Relaxed structures: amorphous Sb26Ge20S49Se5

A learned potential made each cell by melting and quenching, and DFT then relaxed it at 0 K.

A cell of the glass, with its volume free (20 Ge, 49 S, 26 Sb and 5 Se atoms), relaxed in r2SCAN+rVV10:
100
Lattice="14.0954 0 0 0 14.0954 0 0 0 14.0954" pbc="T T T"
Ge 2.289 6.407 0.285
S 3.049 10.62 0.388
Sb 4.991 5.367 0.483
S 13.418 9.593 0.511
S 9.169 2.167 0.751
S 4.74 2.803 0.845
S 5.646 8.199 0.896
Sb 5.958 14.056 0.904
Se 0.965 4.465 1.14
Sb 12.699 0.446 1.314
S 2.068 0.503 1.291
S 6.509 11.645 1.4
Sb 0.94 11.131 1.607
Se 7.838 5.499 1.846
Ge 3.858 9.188 1.886
Ge 10.336 6.161 2.114
S 11.979 12.311 2.13
Sb 10.517 8.964 2.206
Sb 8.441 0.333 2.3
S 2.279 7.656 2.271
Ge 6.926 7.535 2.691
S 11.945 4.706 3.072
Sb 5.242 4.716 3.3
S 8.305 9.156 3.291
Ge 5.686 11.828 3.432
Sb 0.474 5.185 3.6
S 4.532 13.726 3.714
S 4.397 10.057 3.9
S 7.532 1.885 4.007
Ge 11.998 12.82 4.275
S 5.67 6.906 4.4
S 10.906 0.618 4.536
Sb 2.501 2.342 4.491
S 0.129 2.908 4.54
S 2.989 4.763 4.505
Sb 13.824 9.153 4.88
S 7.323 12.237 4.927
S 11.025 11.035 5.205
S 14.014 13.229 5.226
S 10.466 7.243 5.285
Sb 6.282 0.327 5.435
Sb 11.204 4.912 5.449
S 1.897 8.119 5.425
Ge 0.195 11.312 6.376
Sb 7.864 4.326 6.48
S 13.238 5.645 6.614
S 2.944 1.745 6.849
Sb 11.264 0.637 6.989
Sb 12.244 7.889 6.98
S 2.313 11.325 7.101
Ge 2.379 9.11 7.34
S 5.66 4.173 7.491
Sb 10.832 11.889 7.531
Se 8.742 0.41 7.577
S 8.6 8.734 7.582
Se 2.492 5.357 7.843
S 4.45 8.405 7.819
Ge 1.947 3.106 8.31
Sb 8.907 6.367 8.349
S 13.099 11.322 8.288
Ge 8.546 2.626 8.478
S 13.864 2.61 8.475
S 6.746 11.331 8.512
S 0.839 8.501 8.901
S 4.78 13.86 9.139
Sb 6.302 5.762 9.365
Ge 8.065 9.787 9.466
Ge 1.72 6.584 9.732
S 1.272 13.634 9.895
Sb 10.555 3.71 9.962
Ge 4.476 8.789 10.034
S 11.887 0.006 10.197
Ge 13.833 1.127 10.177
Ge 5.48 12.004 10.204
Sb 6.623 2.159 10.334
S 3 2.796 10.261
Ge 3.156 0.585 10.467
S 3.61 10.764 10.509
S 9.646 10.909 10.606
S 0.203 5.579 10.934
Se 6.688 8.435 10.926
S 8.267 0.459 11.007
S 10.253 7.508 11.097
S 3.377 7.204 11.15
Sb 8.093 4.404 11.341
Ge 11.242 1.702 11.623
Ge 10.856 9.51 11.986
S 13.506 2.207 12.1
Sb 13.679 9.757 12.151
S 6.356 11.714 12.202
S 3.853 0.247 12.508
Sb 13.964 7.058 12.938
Ge 7.544 13.543 12.868
Sb 8.974 6.836 13.121
S 9.59 12.811 13.596
Sb 2.721 2.199 13.748
Ge 10.565 0.729 13.812
Sb 0.643 13.304 13.817
S 10.935 5.721 14.048
S 9.553 9.296 14.007

A cell of the glass, with its volume free (20 Ge, 49 S, 26 Sb and 5 Se atoms), relaxed in r2SCAN+rVV10:
100
Lattice="13.952 0 0 0 13.952 0 0 0 13.952" pbc="T T T"
S 13.344 9.227 0.03
S 6.331 10.599 0.038
Ge 8.194 11.778 0.395
S 4.885 0.701 0.487
Sb 7.531 6.311 0.545
Se 9.942 10.223 0.509
Sb 0.408 11.558 0.48
Sb 1.715 3.671 0.731
S 0.072 6.193 0.815
Ge 6.609 8.785 1.452
S 12.436 2.482 1.776
S 4.476 4.119 1.839
Ge 11.256 4.773 1.845
S 4.39 8.406 1.901
Ge 3.29 10.369 1.858
S 1.328 0.025 1.971
Sb 10.224 1.039 2.184
Ge 5.207 2.033 2.235
S 11.887 13.161 2.278
S 8.182 12.787 2.45
S 10.182 7.534 2.681
S 4.481 12.039 2.749
S 1.324 10.178 2.823
S 7.305 2.252 2.854
Sb 0.497 7.096 3.052
Sb 10.211 11.427 3.073
Ge 7.551 4.581 3.168
Sb 12.219 8.963 3.188
Ge 8.429 9.127 3.335
Ge 2.904 13.448 3.429
S 9.834 4.108 3.679
S 4.036 1.301 4.013
S 13.007 5.395 4.318
Sb 13.1 1.226 4.905
S 2.021 3.91 4.972
Sb 10.194 1.312 5.117
S 7.761 7.916 5.151
Sb 10.713 6.411 5.291
Sb 12.776 12.318 5.284
S 1.939 12.845 5.415
S 4.846 6.268 5.539
S 4.681 10.199 5.494
S 10.252 12.736 5.493
S 11.973 8.65 5.589
Sb 6.416 11.908 5.613
Sb 6.993 4.981 5.862
S 5.506 2.966 5.953
Ge 3.845 4.387 6.159
Sb 0.563 5.308 6.427
Sb 2.063 7.922 6.369
Sb 6.522 9.357 6.909
Sb 2.377 0.779 7.096
S 11.258 4.598 7.166
S 5.013 13.255 7.312
Se 13.782 1.713 7.397
Se 13.246 11.813 7.775
S 0.211 8.423 7.959
S 9.289 10.389 8.125
S 8.244 6.789 8.215
Ge 3.341 11.403 8.245
S 3.011 4.536 8.296
Ge 3.179 6.768 8.561
S 8.32 13.782 8.668
Sb 12.119 13.834 8.836
Ge 6.179 0.266 9.037
S 5.912 2.484 9.072
S 11.415 7.744 9.234
Ge 9.276 8.476 9.204
S 2.353 13.467 9.173
S 5.431 10.888 9.418
Sb 11.446 5.246 9.497
S 5.086 7.107 9.655
Ge 1.376 7.886 9.782
Sb 8.585 5.042 9.901
Sb 8.518 11.79 10.143
Se 2.328 9.89 10.621
S 10.921 11.985 10.596
Sb 4.827 9.162 11.035
Sb 0.01 0.333 11.07
S 5.474 13.838 11.14
Ge 5.355 2.134 11.211
S 8.395 8.842 11.233
S 3.201 2.699 11.404
S 13.948 7.1 11.413
Sb 12.012 8.809 11.762
S 13.882 12.006 11.849
S 11.615 1.1 12.028
Ge 8.78 6.733 12.075
Sb 3.072 4.95 12.442
S 6.673 3.199 12.663
S 0.012 3.536 12.707
S 10.958 6.873 12.813
Ge 10.987 12.733 12.889
S 8.609 13.357 12.864
Ge 12.074 2.741 13.507
Ge 1.23 7.84 13.478
Se 10.018 3.863 13.727
Ge 5.435 4.753 13.743
Sb 2.538 0.962 13.809
S 2.733 11.064 13.756

A cell of the glass, with its volume free (20 Ge, 49 S, 26 Sb and 5 Se atoms), relaxed in r2SCAN+rVV10:
100
Lattice="14.0087 0 0 0 14.0087 0 0 0 14.0087" pbc="T T T"
S 6.452 4.422 0.225
S 9.659 5.958 0.228
S 9.311 1.665 0.29
S 3.261 6.085 0.407
Ge 4.31 4.15 0.724
S 1.003 12.209 0.698
Ge 4.885 12.955 0.709
Ge 11.225 4.55 0.843
Ge 13.394 10.733 0.95
S 6.374 0.506 1.21
S 13.194 5.564 1.355
Ge 12.338 7.663 1.467
S 0.225 8.874 1.84
Se 5.573 8.878 1.797
S 11.69 11.381 2.301
Sb 7.846 7.752 2.444
S 12.975 0.607 2.627
Sb 1.292 1.378 2.58
S 3.715 12.534 2.55
Sb 7.522 11.522 2.764
Se 4.526 3.219 2.916
S 8.41 3.675 2.974
Sb 10.791 3.171 3.112
S 11.187 7.663 3.502
S 9.078 13.315 3.622
S 0.794 3.537 3.695
Ge 12.901 12.633 3.738
S 6.662 6.218 4.021
Sb 4.269 9.214 4.01
Ge 2.855 4.184 4.243
Se 8.59 9.647 4.154
S 0.815 11.59 4.166
Ge 11.188 5.611 4.334
S 2.779 6.391 4.345
Sb 5.209 11.914 4.458
Se 6.164 1.13 5.369
Sb 7.817 3.758 5.353
Ge 8.4 0.286 5.46
S 1 0.789 5.469
S 11.704 12.818 5.646
Sb 6.24 7.902 5.746
S 9.658 2.083 5.874
S 9.496 5.737 5.938
S 12.808 5.66 6.003
S 3.708 3.289 6.183
Sb 1.704 12.521 6.269
Ge 13.313 8.115 6.372
Sb 2.417 6.51 6.818
S 11.201 8.942 6.923
Ge 2.024 2.095 6.978
Ge 12.601 2.409 7.034
Sb 2.776 9.381 7.16
S 8.289 13.164 7.406
Ge 11.134 5.502 7.615
Sb 13.06 12.219 7.591
Sb 5.103 6.165 7.718
S 0.584 3.535 7.851
Sb 6.273 0.498 7.971
Sb 7.494 9.823 7.955
S 2.79 0.632 8.493
S 7.23 2.715 8.48
S 13.758 7.359 8.647
S 13.018 0.506 8.654
S 11.283 3.585 8.656
S 8.375 7.656 8.809
Sb 4.916 8.799 9.022
Sb 11.014 7.8 9.066
Sb 0.829 9.476 9.37
Ge 0.98 0.724 9.889
S 4.721 11.695 10.022
S 10.279 10.784 10.531
Se 9.918 1.072 10.633
Ge 8.008 2.474 10.562
Sb 7.712 11.066 10.594
Sb 0.417 3.253 10.711
S 2.419 4.577 10.906
S 1.059 12.825 11.004
Sb 2.555 8.028 11.222
S 8.429 4.553 11.253
Sb 8.3 8.327 11.477
S 6.357 1.459 11.657
Sb 6.063 4.982 11.862
S 6.093 7.442 12.089
Ge 4.183 11.481 12.097
S 0.541 7.203 12.444
S 12.183 13.748 12.669
Ge 10.894 1.55 12.768
S 2.74 9.922 12.787
S 12.627 10.297 12.904
Sb 10.409 11.343 12.924
S 12.018 3.455 12.987
S 3.533 13.459 13.013
Ge 1.576 5.305 13.082
Ge 0.52 13.812 13.108
Sb 7.745 0.05 13.209
Ge 11.008 7.691 13.288
S 3.479 2.473 13.521
S 5.976 11.355 13.542
Sb 1.007 2.655 13.683
S 9.306 9.276 13.925

A cell of the glass, with its volume free (20 Ge, 49 S, 26 Sb and 5 Se atoms), relaxed in r2SCAN+rVV10:
100
Lattice="14.0583 0 0 0 14.0583 0 0 0 14.0583" pbc="T T T"
S 2.082 7.585 0.414
Sb 3.83 13.347 0.738
S 3.234 10.955 0.831
Ge 10.204 9.729 0.937
S 8.804 11.483 1.086
S 12.901 7.275 1.18
Sb 4.307 7.989 1.434
Sb 0.104 9.415 1.513
Sb 0.786 5.853 1.648
S 11.972 10.675 1.901
Sb 6.467 13.695 2.059
S 9.416 8.084 2.17
Sb 1.663 2.29 2.331
S 4.348 5.833 2.636
Sb 11.824 0.01 2.696
S 9.68 1.232 2.813
S 0.503 12.544 2.82
S 5.503 1.752 2.937
S 12.124 4.002 2.9
S 8.471 4.511 2.966
Ge 6.214 10.087 3.026
Ge 2.389 13.818 2.964
Ge 13.309 2.16 3.499
S 3.744 9.059 3.632
Ge 10.159 3.229 3.684
Sb 11.169 8.579 3.942
S 5.942 12.219 3.945
S 1.124 6.716 4.164
S 2.808 3.284 4.308
Sb 6.63 3.612 4.267
Ge 3.311 6.921 4.336
Sb 9.296 10.691 4.791
S 7.224 9.285 4.931
Ge 13.926 12.151 4.962
S 13.857 9.901 5.067
Se 11.733 13.033 5.122
Sb 3.321 12.954 5.341
S 10.57 6.884 5.648
S 13.661 2.099 5.705
Sb 4.237 1.645 5.832
Se 8.212 0.031 5.892
S 10.322 3.189 5.911
Sb 1.241 3.843 6.229
Se 4.292 5.946 6.28
S 1.132 13.018 6.539
Sb 8.107 2.53 6.618
S 2.934 9.312 6.783
Ge 0.763 9.213 6.991
S 9.783 10.327 7.174
Sb 5.608 10.839 7.186
Ge 9.746 8.095 7.278
S 0.02 7.123 7.392
S 7.747 7.1 7.53
S 2.585 2.238 7.584
Ge 7.139 12.992 7.708
S 5.505 0.485 8.233
Sb 3.837 7.35 8.462
Ge 6.36 8.588 8.509
S 13.856 10.166 8.78
Ge 13.067 8.077 9.141
S 10.858 7.75 9.228
Se 5.251 5.04 9.345
S 4.702 11.216 9.541
S 10.705 1.528 9.695
S 8.32 12.911 9.659
S 1.559 4.238 9.783
Ge 4.368 13.378 9.833
S 2.206 13.857 9.841
Ge 3.573 3.108 10.014
Sb 13.171 1.475 10.124
S 12.317 4.578 10.215
S 8.654 4.613 10.419
Sb 7.914 8.622 10.714
Ge 10.543 3.43 10.821
Sb 7.513 0.823 10.937
Sb 12.882 12.697 10.907
S 13.704 7.577 11.203
Sb 9.742 10.775 11.183
S 5.253 0.166 11.689
Ge 5.602 5.467 11.749
Sb 1.982 5.713 11.679
Ge 1.348 12.974 11.786
Ge 9.795 6.75 11.869
Ge 12.405 5.832 12.196
S 4.806 7.63 12.18
Sb 2.312 10.531 12.607
Se 3.832 4.075 12.696
Sb 7.847 4.09 12.728
S 10.653 9.075 12.891
S 6.013 11.214 12.927
S 10.391 3.117 12.993
Ge 8.138 11.925 13.017
S 11.834 13.425 12.983
S 8.343 0.093 13.118
Sb 12.988 1.544 13.077
S 0.288 4.665 13.13
S 1.279 0.584 13.301
Sb 6.718 8.823 13.266
S 14.042 10.444 13.352
S 8.543 6.163 13.77

A cell of the glass, with its volume free (20 Ge, 49 S, 26 Sb and 5 Se atoms), relaxed in r2SCAN+rVV10:
100
Lattice="14.1019 0 0 0 14.1019 0 0 0 14.1019" pbc="T T T"
S 3.766 0.47 0.104
S 8.777 5.462 0.201
Sb 13.775 6.4 0.279
Ge 10.438 14.084 0.385
S 5.149 3.795 0.475
Ge 5.627 1.6 0.661
Se 2.981 10.907 0.707
Se 12.796 0.17 0.856
Ge 9.444 7.777 0.891
Ge 2.501 8.621 0.946
S 10.23 10.625 0.927
S 4.379 7.367 1.104
S 7.275 12.184 1.527
S 11.509 3.751 1.559
S 1.059 2.855 1.754
Sb 6.815 4.973 1.859
Sb 6.042 9.223 1.881
Ge 13.052 2.157 2.161
S 11.332 7.276 2.337
Sb 0.107 10.838 2.364
Sb 9.581 12.542 2.406
S 1 8.466 2.626
S 7.918 7.924 2.74
Sb 8.315 2.593 2.756
Se 6.207 1.148 2.896
Ge 11.553 5.3 3.265
Sb 3.055 6.269 3.628
S 1.569 12.332 3.624
S 13.543 5.106 4.123
S 4.296 8.316 4.186
Se 12.673 1.329 4.281
S 4.827 4.666 4.346
Sb 12.094 10.907 4.428
S 9.939 4.803 4.788
Sb 0.071 12.604 5.558
S 1.407 3.001 5.803
Ge 13.081 3.378 5.75
Se 7.741 12.806 5.754
S 2.005 6.693 5.931
S 4.278 11.468 5.85
S 10.218 8.335 6.046
Sb 5.801 5.554 6.425
Ge 10.39 6.155 6.517
Sb 4.263 8.121 6.611
Sb 12.503 9.135 6.633
S 1.077 10.595 6.748
Ge 6.185 11.46 6.944
Ge 1.999 4.702 6.989
S 10.816 0.454 7.115
S 4.589 0.882 7.086
S 6.755 9.267 7.122
S 12.432 5.841 7.394
Sb 2.312 0.031 7.505
Ge 2.909 11.502 7.732
Ge 8.949 13.499 7.689
S 4.083 4.431 7.89
S 8.788 5.708 7.987
S 13.351 2.009 8.613
Ge 11.588 10.912 8.625
S 7.848 1.034 8.785
Ge 5.741 0.307 8.872
S 9.424 11.657 8.86
S 1.116 5.111 8.983
Ge 11.979 0.313 9.054
S 5.949 12.164 9.098
S 13.155 12.525 9.109
Sb 9.563 7.774 9.266
S 5.655 6.86 9.49
S 2.257 8.099 9.477
Ge 6.409 9.085 9.546
Ge 3.211 6.045 9.566
Sb 1.531 1.801 9.671
Sb 12.136 6.444 9.767
Sb 3.747 10.009 9.879
Sb 10.835 3.965 10.3
S 11.286 9.819 10.629
S 4.691 1.126 10.667
S 10.661 0.607 10.877
S 7.129 4.088 11.34
S 3.604 4.971 11.468
S 8.693 7.319 11.516
Sb 13.527 9.027 11.525
S 2.326 12.856 11.69
Sb 5.797 6.047 11.894
Ge 9.018 5.137 11.963
S 8.515 11.922 12.023
Sb 0.208 0.769 12.073
Sb 10.915 12.62 12.262
Sb 4.65 13.289 12.253
Sb 12.34 2.915 12.482
Ge 1.982 10.668 12.484
S 0.132 4.584 12.565
S 12.114 7.541 12.982
S 13.786 10.961 12.967
S 1.584 7.593 13.262
S 7.157 0.852 13.355
Sb 1.804 2.791 13.525
S 6.849 9.302 13.611
Ge 8.228 10.993 13.994
Sb 9.114 2.225 14.066

A cell of the glass, with its volume free (20 Ge, 49 S, 26 Sb and 5 Se atoms), relaxed in r2SCAN+rVV10:
100
Lattice="13.9948 0 0 0 13.9948 0 0 0 13.9948" pbc="T T T"
S 8.604 6.205 0.2
S 12.088 9.232 0.234
Ge 5.117 3.313 0.484
S 9.638 0.846 0.6
S 13.946 4.765 0.642
Ge 10.941 6.018 0.792
Sb 3.991 11.567 0.811
Sb 12.629 2.575 0.976
Sb 7.809 8.946 1.089
S 6.232 12.86 1.088
S 2.992 2.837 1.378
S 0.21 12.007 1.52
S 5.345 5.443 1.747
S 10.781 3.873 1.848
Ge 11.921 12.278 1.94
S 6.253 2.243 2.331
Sb 7.659 5.197 2.274
Ge 12.05 8.852 2.437
S 5.913 10.18 2.42
Ge 5.551 0.22 2.773
S 10.674 7.186 2.848
Sb 9.457 0.989 3.016
S 3.369 13.797 2.984
S 0.086 8.318 3.22
S 0.274 2.729 3.326
Se 11.99 0.364 3.378
Se 7.509 7.596 3.415
Sb 4.897 8.11 3.35
S 11.467 10.65 3.618
S 2.429 5.682 3.691
Sb 0.021 5.199 3.829
Sb 8.551 12.313 3.801
S 2.339 10.576 4.317
S 6.581 13.628 4.654
Sb 3.676 12.564 5.186
S 3.706 2.61 5.347
Sb 13.137 2.065 5.422
S 11.42 3.819 5.451
Sb 13.565 9.279 5.488
Ge 2.709 4.577 5.605
S 5.156 8.752 5.733
Sb 7.569 4.905 5.922
S 9.745 12.974 5.853
S 9.182 9.35 6.006
S 1.591 13.657 6.049
S 12.107 7.247 6.148
Ge 3.085 9.452 6.105
Sb 9.377 2.653 6.188
S 0.536 4.441 6.263
S 1.487 7.975 6.556
S 3.986 5.682 7.051
Ge 9.575 11.2 7.187
Ge 2.668 1.458 7.327
S 4.743 0.334 7.399
Sb 5.414 3.671 7.434
Ge 10.28 7.947 7.373
S 3.393 10.879 7.803
Ge 8.474 6.356 7.997
Ge 1.276 12.002 7.961
Se 11.783 11.116 8.083
S 7.845 11.52 8.558
S 7.674 1.492 8.711
Sb 13.443 7.119 8.737
S 6.96 7.887 8.787
Ge 9.55 2.81 8.851
S 13.48 2.263 9.299
S 11.661 5.469 9.526
Sb 11.358 9.046 9.598
Sb 4.445 13.311 9.588
S 2.01 13.434 9.648
S 2.04 4.706 9.678
S 6.261 4.605 9.878
Ge 11.442 1.879 10.236
Sb 8.866 5.002 10.239
Ge 6.594 2.451 10.433
S 3.772 7.87 10.534
S 11.176 13.708 10.493
S 4.517 1.598 10.743
Sb 8.76 10.88 10.725
Ge 0.379 3.65 10.807
Sb 7.982 8.123 11.018
Ge 2.228 6.381 11.139
S 0.327 7.557 11.186
Sb 2.881 10.003 11.55
Sb 7.871 13.504 11.695
Sb 12.557 5.334 11.887
S 13.33 11.433 11.884
S 7.814 2.341 12.211
S 1.292 2.29 12.346
Se 11.213 3.069 12.343
Ge 12.139 13.41 12.627
S 5.138 10.309 12.725
S 3.383 13.08 12.903
Sb 5.463 0.49 13.113
S 2.999 5.657 13.121
Sb 5.902 7.927 13.104
Ge 1.854 3.853 13.825
Ge 13.858 10.599 13.841
Sb 9.648 12.501 13.8
Se 1.89 9.287 13.861
